Relaxed point defects in Na2Mn2Si2O7 (P21/c)

Each is one defect in a periodic cell, named by the atoms that it adds and removes. Nearby atoms may have rearranged, and its site needn't be the most stable one. Unless it was free, the lattice is the bulk crystal's, which may come from another functional.

One O vacancy (Mn16Na16O55Si16), relaxed in r2SCAN+U:
103
Lattice="5.7133 0 8.7149 5.732 0 -8.7625 11.464 13.3077 -17.5251" pbc="T T T"
O 15.607 11.415 -20.862
Mn 16.43 13.141 -20.157
O 18.153 12.409 -19.211
Na 15.99 9.987 -19.15
Si 13.323 8.913 -17.925
O 13.673 10.549 -17.743
Si 12.505 11.741 -17.731
Si 18.21 11.737 -17.727
O 16.808 11.131 -17.221
O 18.874 12.895 -16.767
O 13.174 12.859 -16.747
O 12.731 8.391 -16.502
Mn 15.222 12.305 -16.51
Mn 20.971 12.286 -16.542
Na 18.732 10.088 -14.971
Na 13.006 10.091 -14.928
O 14.89 11.442 -14.699
O 20.621 11.446 -14.729
Mn 10.542 5.5 -14.197
O 12.586 5.965 -13.981
O 11.788 11.814 -13.888
O 17.505 11.813 -13.938
O 10.678 9.472 -13.798
O 16.412 9.474 -13.808
Si 16.068 11.118 -13.655
Si 10.346 11.117 -13.63
Si 9.619 8.234 -13.478
Si 15.347 8.243 -13.494
O 9.1 4.428 -13.166
O 13.906 8.826 -13.083
O 10.363 7.347 -12.321
Na 13.335 11.141 -12.182
Na 19.051 11.153 -12.237
Mn 12.413 7.781 -12.106
O 15.603 11.415 -12.124
O 7.659 5.97 -11.482
O 13.362 5.971 -11.478
Mn 16.375 13.166 -11.429
Mn 9.436 6.635 -10.601
Mn 15.166 6.623 -10.621
O 18.142 12.419 -10.5
O 17.977 8.811 -10.418
O 12.259 8.852 -10.388
Na 16.003 9.975 -10.428
Na 6.697 4.507 -9.902
Na 12.458 4.512 -9.857
O 10.246 4.987 -9.759
O 9.043 8.25 -9.45
O 14.764 8.256 -9.484
O 6.108 2.146 -9.195
Si 13.312 8.906 -9.172
O 13.642 10.543 -8.918
O 9.213 2.801 -8.679
O 16.826 11.112 -8.505
Si 9.59 4.414 -8.386
O 13.877 5.008 -8.076
O 8.14 5.086 -8.109
O 12.719 8.339 -7.766
Na 10.493 8.814 -7.673
Na 16.217 8.819 -7.698
Na 6.951 3.262 -7.251
O 4.793 0.881 -7.157
O 4.916 4.355 -7.118
O 10.599 4.404 -7.133
Mn 7.766 6.7 -6.941
Mn 13.485 6.654 -6.945
Mn 6.53 0.142 -6.228
O 9.573 7.324 -6.085
O 15.296 7.299 -6.107
O 7.31 1.883 -5.489
Na 9.585 2.232 -5.48
Na 3.932 2.257 -5.493
Mn 10.514 5.522 -5.439
O 12.586 5.798 -5.263
O 9.036 4.468 -4.461
O 13.881 8.811 -4.375
Si 13.346 4.972 -4.067
Si 7.591 5.055 -4.071
Si 6.847 2.172 -3.958
O 11.041 1.48 -3.811
O 6.524 3.82 -3.77
O 5.385 1.506 -3.696
O 12.352 3.719 -3.64
O 10.362 7.324 -3.594
Mn 12.414 7.759 -3.372
O 8.002 1.819 -2.901
Na 9.919 3.194 -2.653
Na 4.371 3.309 -2.607
Mn 1.903 1.04 -1.417
Mn 7.649 1.024 -1.07
O 10.199 4.948 -1.026
O 9.737 0.393 -0.869
O 3.947 0.505 -0.936
O 6.039 2.221 -0.42
Si 10.434 1.543 0.073
Si 4.636 1.602 0.081
O 9.257 2.73 0.058
Si 9.593 4.355 0.361
O 4.732 0.894 1.547
Na 6.872 3.312 1.663
Mn 6.482 0.187 2.543
O 7.394 1.82 3.382
Si 6.869 2.025 4.937
